Relaxed crystal structures

Cu2Te (P-3m1), relaxed in r2SCAN:
{"group": "P-3m1", "cell": {"a": 4.235, "c": 7.579}, "sites": [["Cu", "2c", 0, 0, 0.168], ["Cu", "2d", "1/3", "2/3", -0.0671], ["Te", "2d", "1/3", "2/3", 0.2793]]}

Cu2Se (P-3m1), relaxed in r2SCAN:
{"group": "P-3m1", "cell": {"a": 4.082, "c": 7.085}, "sites": [["Cu", "2c", 0, 0, 0.193], ["Cu", "2d", "1/3", "2/3", -0.0633], ["Se", "2d", "1/3", "2/3", 0.2788]]}

Cu3Te (R-3m), relaxed in r2SCAN:
{"group": "R-3m", "cell": {"a": 4.078, "c": 30.874}, "sites": [["Cu", "6c", "1/3", "2/3", 0.0151], ["Cu", "6c", 0, 0, 0.0393], ["Cu", "6c", "2/3", "1/3", 0.0661], ["Te", "6c", "1/3", "2/3", 0.1018]]}

Cu4Te (P-3), relaxed in r2SCAN:
{"group": "P-3", "cell": {"a": 4.388, "c": 10.189}, "sites": [["Cu", "6g", 0.334, -0.0032, 0.0999], ["Cu", "2c", 0, 0, 0.3023], ["Te", "2d", "1/3", "2/3", 0.3333]]}

Cu2Te (C2/m), relaxed in r2SCAN:
{"group": "C2/m", "cell": {"a": 7.856, "b": 3.911, "c": 7.809, "beta": 99.09}, "sites": [["Cu", "4i", 0.0242, 0, 0.3425], ["Cu", "4i", 0.342, 0, 0.445], ["Te", "4i", 0.3007, 0, 0.78]]}

Cu2Te (P-3m1), relaxed in LDA:
{"group": "P-3m1", "cell": {"a": 4.117, "c": 7.136}, "sites": [["Cu", "2c", 0, 0, 0.1728], ["Cu", "2d", "1/3", "2/3", -0.064], ["Te", "2d", "1/3", "2/3", 0.3008]]}

Cu2Te (C2/m), relaxed in LDA:
{"group": "C2/m", "cell": {"a": 7.703, "b": 3.786, "c": 7.314, "beta": 99.2}, "sites": [["Cu", "4i", 0.0227, 0, 0.3352], ["Cu", "4i", 0.342, 0, 0.4423], ["Te", "4i", 0.3035, 0, 0.8003]]}

CuGe4Te4 (P-43m), relaxed in r2SCAN:
{"group": "P-43m", "cell": {"a": 6.107}, "sites": [["Cu", "1a", 0, 0, 0], ["Te", "4e", 0.2573, 0.2573, 0.2573], ["Ge", "4e", 0.7405, 0.7405, 0.7405]]}

Cu4TeSe (P3m1), relaxed in r2SCAN:
{"group": "P3m1", "cell": {"a": 4.155, "c": 7.316}, "sites": [["Te", "1b", "1/3", "2/3", 0.296], ["Cu", "1a", 0, 0, 0.1624], ["Cu", "1c", "2/3", "1/3", 0.0702], ["Cu", "1b", "1/3", "2/3", -0.0593], ["Cu", "1a", 0, 0, -0.1949], ["Se", "1c", "2/3", "1/3", -0.2639]]}

Cu6Te2Se (P-3m1), relaxed in r2SCAN:
{"group": "P-3m1", "cell": {"a": 4.177, "c": 22.189}, "sites": [["Cu", "2c", 0, 0, 0.0573], ["Cu", "2d", "1/3", "2/3", -0.0215], ["Te", "2d", "1/3", "2/3", 0.0971], ["Se", "2d", "2/3", "1/3", 0.241], ["Cu", "2c", 0, 0, 0.2638], ["Cu", "2d", "1/3", "2/3", 0.3078], ["Cu", "2d", "2/3", "1/3", 0.3508], ["Cu", "2c", 0, 0, 0.3813], ["Te", "2d", "1/3", "2/3", 0.4248]]}
